Relaxed surfaces of Cd2MgZnGe4N8 (P1)

Miller indices refer to the conventional cell with roughly a = 6.6 Å, b = 5.5 Å, c = 5.3 Å, alpha = 90.0°, beta = 90.0°, gamma = 90.0°. A slab's termination, or an adsorbate's site, needn't be the most stable one. Unless it was free, the lattice is the bulk crystal's, which may come from another functional.

A (010) slab (4 Cd, 8 Ge, 2 Mg, 16 N and 2 Zn atoms), relaxed in r2SCAN+rVV10 with the first 16 atoms held:
32
Lattice="5.2591 0 0 0.0016 6.6366 0 0 0 23.7757" pbc="T T F"
N 3.264 5.607 9.915
Zn 0.03 5.812 10.046
Ge 0.016 2.486 10.099
N 3.441 2.694 10.125
N 0.809 4.039 10.721
Ge 2.652 4.163 10.883
Cd 2.658 0.817 10.952
N 0.432 0.948 11.089
N 3.058 4.281 12.687
Cd 0.027 4.148 12.816
Ge 0.008 0.827 12.899
N 3.43 0.708 13.046
Mg 2.664 2.502 13.725
Ge 2.651 5.807 13.677
N 0.81 6.007 13.677
N 0.605 2.283 13.858
N 3.034 4.199 7.119
Cd 5.187 4.096 7.187
N 3.438 0.675 7.534
Ge 5.175 0.728 7.734
Mg 2.685 2.498 8.122
Ge 2.717 5.678 8.074
N 0.845 5.895 8.12
N 0.639 2.265 8.333
N 3.288 5.611 15.453
Ge 0.059 2.377 15.69
N 3.451 2.612 15.692
Zn 0.053 5.85 15.657
Ge 2.546 4.094 16.087
N 0.795 4.033 16.213
Cd 2.541 0.784 16.586
N 0.381 0.882 16.65

A (100) slab (4 Cd, 8 Ge, 2 Mg, 16 N and 2 Zn atoms), relaxed in r2SCAN+rVV10 with the first 15 atoms held:
32
Lattice="5.2591 0 0 -0.006 5.4971 0 0 0 26.3274" pbc="T T F"
N 0.426 4.697 10.523
Ge 0.008 1.01 10.644
Cd 2.652 4.561 10.654
N 3.43 1.157 10.763
N 0.809 1.789 12.101
Ge 2.649 1.788 12.3
Zn 0.022 3.655 12.296
N 3.256 3.524 12.501
N 3.057 0.799 13.827
Ge 2.644 4.491 13.945
Cd 0.025 0.928 13.96
N 0.801 4.33 14.069
N 3.433 3.734 15.413
Mg 2.663 1.837 15.605
Ge 0.008 3.708 15.622
N 3.062 0.884 7.117
Cd 5.233 0.929 7.217
N 0.825 4.379 7.446
Ge 2.568 4.757 7.552
N 3.465 3.699 8.718
Mg 2.663 1.849 8.9
Ge 0.043 3.704 8.96
N 0.609 1.956 9.158
N 0.604 1.961 15.852
N 0.427 4.687 17.185
Ge 0.032 1.003 17.346
N 3.438 1.147 17.426
Cd 2.654 4.59 17.397
Ge 2.575 2.094 18.739
N 0.813 1.796 18.816
Zn 5.119 3.531 18.807
N 3.274 3.6 19.317

A (2-10) slab (8 Cd, 16 Ge, 4 Mg, 32 N and 4 Zn atoms), relaxed in r2SCAN+rVV10 with the first 32 atoms held:
64
Lattice="5.2591 0 0 0.0136 12.8423 0 0 0 24.2843" pbc="T T F"
N 0.816 11.223 10.031
N 0.612 7.63 10.149
Ge 2.651 1.47 10.232
Cd 2.659 4.653 10.233
Ge 2.66 11.149 10.221
Mg 2.672 7.857 10.268
N 0.81 1.573 10.403
N 0.434 4.605 10.416
N 3.271 12.723 10.957
N 3.431 2.805 11.222
Ge 0.01 2.992 11.247
Ge 0.017 6.246 11.221
Cd 0.035 9.486 11.207
Zn 0.038 12.717 11.2
N 3.066 9.665 11.255
N 3.442 6.332 11.413
N 0.81 6.517 12.872
N 0.606 2.924 12.99
Mg 2.666 3.151 13.109
Ge 2.654 6.443 13.062
Ge 2.658 9.606 13.073
Cd 2.667 12.789 13.074
N 0.818 9.709 13.244
N 0.441 12.741 13.257
N 3.265 8.017 13.798
Cd 0.029 4.779 14.048
Zn 0.032 8.011 14.041
Ge 0.011 1.54 14.062
N 3.06 4.959 14.095
N 3.439 10.941 14.063
Ge 0.018 11.128 14.088
N 3.436 1.626 14.253
N 0.724 3.114 7.169
N 0.658 12.278 7.166
Cd 2.59 9.438 7.41
N 0.791 6.296 7.505
Mg 2.591 12.598 7.481
Ge 2.377 3.04 7.635
N 0.447 9.329 7.58
Ge 2.527 6.172 7.689
N 3.32 4.582 7.982
Cd 0.038 1.256 8.152
Zn 0.028 4.589 8.22
N 3.45 7.561 8.322
Ge 0.076 11.018 8.293
N 3.093 1.555 8.392
Ge 0.056 7.756 8.361
N 3.469 11.074 8.535
N 0.831 1.776 15.721
N 0.646 11.039 15.873
Ge 2.695 1.669 15.984
Ge 2.691 4.826 15.985
Cd 2.65 8.145 16.043
N 0.48 8.027 16.091
Mg 2.676 11.313 16.124
N 0.84 4.975 16.219
Zn 5.169 3.255 16.571
Ge 5.137 6.418 16.645
Ge 5.021 9.657 16.647
N 3.27 3.281 16.695
N 3.418 6.25 16.866
Cd 5.194 0.095 16.971
N 3.043 0.229 16.975
N 3.419 9.779 17.251

A (210) slab (8 Cd, 16 Ge, 4 Mg, 32 N and 4 Zn atoms), relaxed in r2SCAN+rVV10 with the first 32 atoms held:
64
Lattice="5.2591 0 0 -0.0104 12.8417 0 0 0 24.2719" pbc="T T F"
N 0.81 4.635 10.031
N 0.809 1.087 10.188
Ge 2.652 1.29 10.165
Ge 2.651 4.532 10.202
Cd 2.653 7.756 10.226
N 0.428 7.941 10.183
Mg 2.66 11.001 10.215
N 0.6 11.001 10.472
N 3.058 2.896 10.997
N 3.43 12.724 11.031
Cd 0.027 2.938 11.178
Zn 0.024 6.132 11.163
Ge 0.004 9.428 11.223
Ge 0.005 12.594 11.197
N 3.258 5.914 11.27
N 3.425 9.492 11.4
N 0.804 9.341 12.872
N 0.803 5.793 13.029
Ge 2.646 5.996 13.006
Ge 2.645 9.238 13.043
N 0.422 12.647 13.024
Mg 2.664 2.866 13.056
Cd 2.647 12.463 13.066
N 0.605 2.866 13.313
N 3.052 7.602 13.838
N 3.435 4.589 13.872
Ge 0.01 4.459 14.038
Cd 0.021 7.644 14.019
Zn 0.018 10.838 14.004
Ge 0.008 1.292 14.064
N 3.252 10.62 14.111
N 3.43 1.357 14.241
N 0.751 12.821 7.043
Cd 2.564 3.051 7.347
N 0.414 3.222 7.304
N 0.773 9.242 7.412
Mg 2.6 6.227 7.466
N 0.608 6.265 7.56
Ge 2.496 9.42 7.613
Ge 2.379 12.678 7.592
Zn 0.04 1.503 8.138
N 3.454 7.982 8.052
N 3.09 11.041 8.122
Cd 0.005 11.157 8.229
Ge 0.05 4.669 8.315
Ge 0.051 7.807 8.298
N 3.305 1.189 8.383
N 3.448 4.762 8.542
N 0.838 1.245 15.746
N 0.471 4.548 15.869
N 0.809 10.564 15.905
Ge 2.678 10.761 15.897
Ge 2.703 1.16 15.975
Mg 2.643 7.564 16.029
Cd 2.633 4.248 16.221
N 0.639 7.569 16.278
Zn 5.102 2.755 16.61
Ge 5.137 9.177 16.562
Ge 4.992 6.011 16.672
N 3.055 12.325 16.697
N 3.408 9.308 16.751
Cd 5.204 12.442 16.864
N 3.312 2.415 17.108
N 3.356 6.093 17.16

A (010) slab (6 Cd, 12 Ge, 3 Mg, 24 N and 3 Zn atoms), relaxed in r2SCAN+rVV10 with the first 20 atoms held:
48
Lattice="5.2591 0 0 0.0016 6.6366 0 0 0 29.2728" pbc="T T F"
Cd 2.658 0.817 10.952
N 0.432 0.948 11.089
N 3.058 4.281 12.687
Cd 0.027 4.148 12.816
Ge 0.008 0.827 12.899
N 3.43 0.708 13.046
Mg 2.664 2.502 13.725
Ge 2.651 5.807 13.677
N 0.81 6.007 13.677
N 0.605 2.283 13.858
N 3.258 5.607 15.412
Zn 0.024 5.811 15.543
Ge 0.01 2.485 15.596
N 3.435 2.694 15.622
N 0.803 4.038 16.218
Cd 2.652 0.817 16.45
Ge 2.646 4.163 16.38
N 0.426 0.948 16.586
N 3.052 4.281 18.184
Cd 0.021 4.147 18.313
N 3.027 4.209 7.107
Cd 5.18 4.104 7.191
N 3.438 0.686 7.508
Ge 5.171 0.737 7.751
Ge 2.71 5.695 8.049
Mg 2.677 2.503 8.098
N 0.84 5.902 8.13
N 0.634 2.275 8.346
N 3.27 5.634 9.887
Ge 0.008 2.511 10.115
N 3.437 2.692 10.09
Zn 0.02 5.777 10.08
N 0.821 4.052 10.712
Ge 2.677 4.181 10.853
Ge 0.022 0.836 18.424
N 3.435 0.707 18.549
Mg 2.655 2.471 19.202
Ge 2.633 5.824 19.164
N 0.801 5.999 19.197
N 0.589 2.305 19.384
N 3.268 5.615 20.945
Ge 0.037 2.389 21.211
N 3.428 2.612 21.184
Zn 0.029 5.849 21.178
Ge 2.523 4.096 21.572
N 0.775 4.039 21.741
Cd 2.519 0.785 22.085
N 0.358 0.886 22.16
